Relaxed crystal structures

Cr2F5 (Cmmm), relaxed in r2SCAN+U:
{"group": "Cmmm", "cell": {"a": 7.239, "b": 10.632, "c": 12.561}, "sites": [["Cr", "4e", 0.25, 0.25, 0], ["Cr", "4k", 0, 0, 0.1077], ["F", "16r", 0.1881, 0.1294, 0.1075], ["F", "4i", 0, 0.3088, 0]]}

Cr2F5 (C2/m), relaxed in r2SCAN+U:
{"group": "C2/m", "cell": {"a": 11.756, "b": 7.262, "c": 8.648, "beta": 138.38}, "sites": [["Cr", "2a", 0, 0, 0], ["Cr", "2c", 0, 0, 0.5], ["Cr", "4f", 0.25, 0.25, 0.5], ["F", "8j", 0.0319, 0.1855, 0.1936], ["F", "8j", 0.1684, 0.1888, 0.6182], ["F", "4i", 0.323, 0, 0.5396]]}

Cr5F12 (C222), relaxed in r2SCAN+U:
{"group": "C222", "cell": {"a": 8.178, "b": 9.922, "c": 5.813}, "sites": [["Cr", "2a", 0, 0, 0], ["Cr", "2d", 0, 0, 0.5], ["Cr", "2b", 0, 0.5, 0], ["Cr", "4k", 0.25, 0.25, 0.2389], ["F", "8l", 0.1696, 0.1336, -0.0008], ["F", "8l", 0.1653, 0.1356, 0.4734], ["F", "8l", 0.0539, 0.3559, 0.227]]}

Cr3F7 (Cmmm), relaxed in r2SCAN+U:
{"group": "Cmmm", "cell": {"a": 3.866, "b": 10.857, "c": 6.57}, "sites": [["Cr", "4i", 0, 0.1256, 0], ["Cr", "2d", 0, 0, 0.5], ["F", "4i", 0, 0.3513, 0], ["F", "2c", 0.5, 0, 0.5], ["F", "8n", 0, 0.1242, 0.2941]]}

Cr3F7 (Cmcm), relaxed in r2SCAN+U:
{"group": "Cmcm", "cell": {"a": 6.565, "b": 10.533, "c": 7.675}, "sites": [["Cr", "4c", 0, 0.0121, 0.25], ["Cr", "4c", 0, 0.3234, 0.25], ["Cr", "4c", 0, 0.6684, 0.25], ["F", "8g", 0.3025, 0.0351, 0.25], ["F", "8g", 0.3007, 0.3003, 0.25], ["F", "8f", 0, 0.3293, 0.5025], ["F", "4a", 0, 0, 0]]}

K4Cr3F12 (P4/mmm), relaxed in r2SCAN+U:
{"group": "P4/mmm", "cell": {"a": 5.619, "c": 8.609}, "sites": [["K", "4i", 0, 0.5, 0.2895], ["Cr", "1a", 0, 0, 0], ["Cr", "1c", 0.5, 0.5, 0], ["Cr", "1b", 0, 0, 0.5], ["F", "4j", 0.2536, 0.2536, 0], ["F", "2g", 0, 0, 0.27], ["F", "2h", 0.5, 0.5, 0.2159], ["F", "4k", 0.2366, 0.2366, 0.5]]}
